Relaxed surfaces of WReCo2P2 (Pmn21)

Miller indices refer to the conventional cell with roughly a = 3.7 Å, b = 5.7 Å, c = 6.7 Å. A slab's termination, or an adsorbate's site, needn't be the most stable one. Unless it was free, the lattice is the bulk crystal's, which may come from another functional.

A (120) slab (20 Co, 20 P, 10 Re and 10 W atoms, net moment 10.8 μB), relaxed in r2SCAN:
60
Lattice="6.6417 0 0 0 9.4324 0 0 0 25.0898" pbc="T T F"
P 2.466 4.678 7.383
P 0.831 9.411 7.353
Re 2.088 2.106 7.849
W 1.243 6.867 7.824
Co 0.365 4.169 7.983
Co 2.931 8.852 7.98
Co 6.17 1.752 8.098
Co 3.738 6.446 8.142
P 5.785 5.94 8.446
P 4.143 1.184 8.453
W 4.441 3.708 8.513
Re 5.549 8.408 8.509
P 0.777 2.885 9.634
P 2.558 7.601 9.701
W 1.186 0.351 9.828
Re 2.153 5.054 9.856
Co 0.453 7.126 10.24
Co 3.785 0.013 10.346
Co 2.877 2.425 10.264
Co 6.161 4.707 10.339
Re 5.547 2.039 10.714
W 4.469 6.749 10.707
P 5.845 8.986 10.848
P 4.105 4.242 10.906
P 2.52 1.124 11.948
P 0.803 5.858 11.914
W 1.132 3.338 12.12
Re 2.224 8.054 12.127
Co 0.46 0.688 12.482
Co 2.856 5.411 12.501
Co 3.781 2.987 12.607
Co 6.177 7.696 12.589
W 4.453 0.337 12.97
Re 5.545 5.053 12.963
P 5.841 2.551 13.142
P 4.124 7.249 13.176
P 2.524 4.121 14.242
P 0.785 8.865 14.184
Re 2.226 1.635 14.376
W 1.148 6.358 14.383
Co 0.464 3.662 14.744
Co 6.197 1.25 14.826
Co 2.841 8.4 14.751
Co 3.774 5.981 14.85
Re 5.474 8.053 15.234
W 4.507 3.324 15.261
P 5.879 5.506 15.389
P 4.098 0.79 15.456
P 0.822 2.491 16.637
Re 2.228 4.699 16.581
P 2.464 7.167 16.643
W 1.12 9.399 16.577
Co 0.417 6.661 16.948
Co 2.849 1.922 16.992
Co 6.252 4.255 17.11
Co 3.686 8.938 17.106
Re 5.409 1.569 17.241
W 4.564 6.24 17.266
P 4.152 3.697 17.737
P 5.787 8.429 17.707

A (112) slab (20 Co, 20 P, 10 Re and 10 W atoms, net moment 8.1 μB), relaxed in r2SCAN with the first 18 atoms held:
60
Lattice="6.8154 0 0 -2.6562 9.1382 0 0 0 25.0052" pbc="T T F"
P 3.332 5.445 10.74
Co 1.839 3.653 10.792
P 0.994 7.752 10.789
Co -0.512 3.838 11.932
P 4.782 2.063 11.973
P -2.292 8.867 11.954
Re 2.365 1.395 12.246
Re 1.331 5.831 12.388
Co 3.937 6.662 12.443
Co -0.528 7.81 12.563
W 2.078 8.663 12.639
W 3.697 3.962 12.779
P 1.252 3.289 13.021
Co -0.241 1.497 13.073
P -1.086 5.596 13.069
Co 4.224 1.683 14.213
P 2.444 6.711 14.235
P 0.046 9.046 14.254
P 4.457 3.963 7.443
P 1.972 6.348 7.454
Co 3.498 7.988 7.538
Re -0.219 5.526 7.832
Co 3.756 1.848 7.934
Co -0.528 2.906 8.023
P 5.596 0.762 8.115
Re 1.256 0.958 8.086
W 1.943 3.693 8.195
P -1.381 7.567 8.222
W 0.93 8.35 8.344
Co 3.862 5.753 8.533
P -0.004 4.195 9.737
Co 1.568 5.982 9.686
P 2.54 1.843 9.802
Re 4.447 3.538 9.941
Re 3.427 7.962 10.115
Co -0.86 8.772 10.224
Co 4.354 0.837 10.259
W -0.024 1.627 10.255
W -1.055 6.167 10.461
Re -2.363 8.348 14.566
Re -0.695 3.726 14.731
Co 1.828 4.513 14.695
Co 4.247 5.678 14.789
W -0.014 6.505 14.954
W 1.614 1.837 15.096
P 6.02 1.178 15.276
P 3.608 3.464 15.255
Co 1.846 8.496 15.311
Co -0.467 8.72 16.466
P 0.471 4.565 16.737
Re 2.46 6.176 16.678
Re 4.073 1.647 16.838
P 4.755 6.92 16.761
Co -0.223 2.445 16.982
W 4.783 4.366 17.003
Co 2.292 3.525 17.085
W 3.617 8.992 17.216
Co -0.113 6.45 17.456
P 1.638 1.394 17.604
P 1.406 8.105 17.554

A (111) slab (16 Co, 16 P, 8 Re and 8 W atoms, net moment 6.9 μB), relaxed in r2SCAN with the first 18 atoms held:
48
Lattice="6.8154 0 0 2.0796 7.3458 0 0 0 25.8482" pbc="T T F"
P 3.65 6.278 11.134
P 2.702 2.579 11.19
W 1.618 4.635 11.366
Re 7.101 2.029 11.656
P 5.988 4.07 11.805
P 5.1 0.355 11.896
Co 4.495 2.383 12.411
W 2.655 0.374 12.61
Co 2.128 6.885 12.803
Co 6.593 5.756 13.045
Re 3.987 4.949 13.251
Co 2.145 2.913 13.436
P 0.623 1.239 14.027
P 1.57 4.938 13.972
W 6.354 3.294 14.203
Re 5.021 0.689 14.493
P 3.908 2.73 14.642
P 5.1 6.36 14.733
Co 1.376 0.666 7.538
P 7.818 4.793 7.732
Co 5.793 5.473 7.879
Re 7.862 7.105 8.09
P 3.383 0.249 8.21
P 4.604 3.767 8.357
W 3.14 5.8 8.741
Re 2.307 3.306 8.921
P 7.099 1.719 9.001
Co 6.535 3.756 9.616
W 4.709 1.718 9.713
Co 2.093 0.849 9.996
Re 6.101 6.281 10.371
Co 8.639 7.182 10.354
Co 4.214 4.226 10.636
Co 2.437 1.079 15.19
Co 6.924 5.455 15.508
W 2.642 6.36 15.547
Co 4.539 4.471 15.832
Co 6.928 1.527 16.244
Re 1.962 3.559 16.178
P 6.412 3.58 16.84
W 4.377 2.073 16.942
Re 5.663 6.957 17.074
P 2.039 1.499 17.461
P 3.268 4.909 17.702
W 7.665 5.51 17.793
Co 3.006 7.096 17.991
P 5.694 0.522 18.146
Co 5.324 4.653 18.3

A (101) slab (16 Co, 16 P, 8 Re and 8 W atoms, net moment 11.6 μB), relaxed in r2SCAN with the first 16 atoms held:
48
Lattice="5.6812 0 0 0 7.6345 0 0 0 26.9975" pbc="T T F"
W 1.246 1.083 11.599
W 4.435 4.9 11.599
Re 4.085 2.03 12.136
Re 1.597 5.848 12.136
Co 0.634 3.387 12.905
Co 5.047 7.204 12.905
P 2.749 3.691 13.077
P 2.932 7.508 13.077
P 0.055 1.361 13.92
P 5.626 5.179 13.92
Co 2.206 1.661 14.09
Co 3.475 5.478 14.09
W 4.435 3.043 14.874
W 1.246 6.861 14.874
Re 4.085 0.174 15.411
Re 1.597 3.991 15.411
P 5.681 1.131 7.455
P 0.001 4.948 7.455
Co 3.487 1.532 7.59
Co 2.194 5.349 7.59
W 1.281 2.975 8.378
W 4.4 6.793 8.378
Re 1.641 0.058 8.858
Re 4.04 3.875 8.858
Co 5.074 1.429 9.665
Co 0.607 5.246 9.665
P 2.961 1.742 9.792
P 2.721 5.56 9.792
P 0.067 3.229 10.625
P 5.614 7.046 10.625
Co 2.208 3.527 10.83
Co 3.473 7.344 10.83
Co 0.634 1.517 16.166
Co 5.047 5.335 16.166
P 2.742 1.832 16.377
P 2.939 5.65 16.377
P 5.641 3.32 17.205
P 0.04 7.138 17.205
Co 3.488 3.635 17.309
Co 2.193 7.452 17.309
W 4.432 1.229 18.171
W 1.249 5.046 18.171
Re 1.596 2.108 18.626
Re 4.085 5.925 18.626
Co 5.102 3.582 19.397
Co 0.579 7.399 19.397
P 2.773 0.048 19.531
P 2.908 3.865 19.531
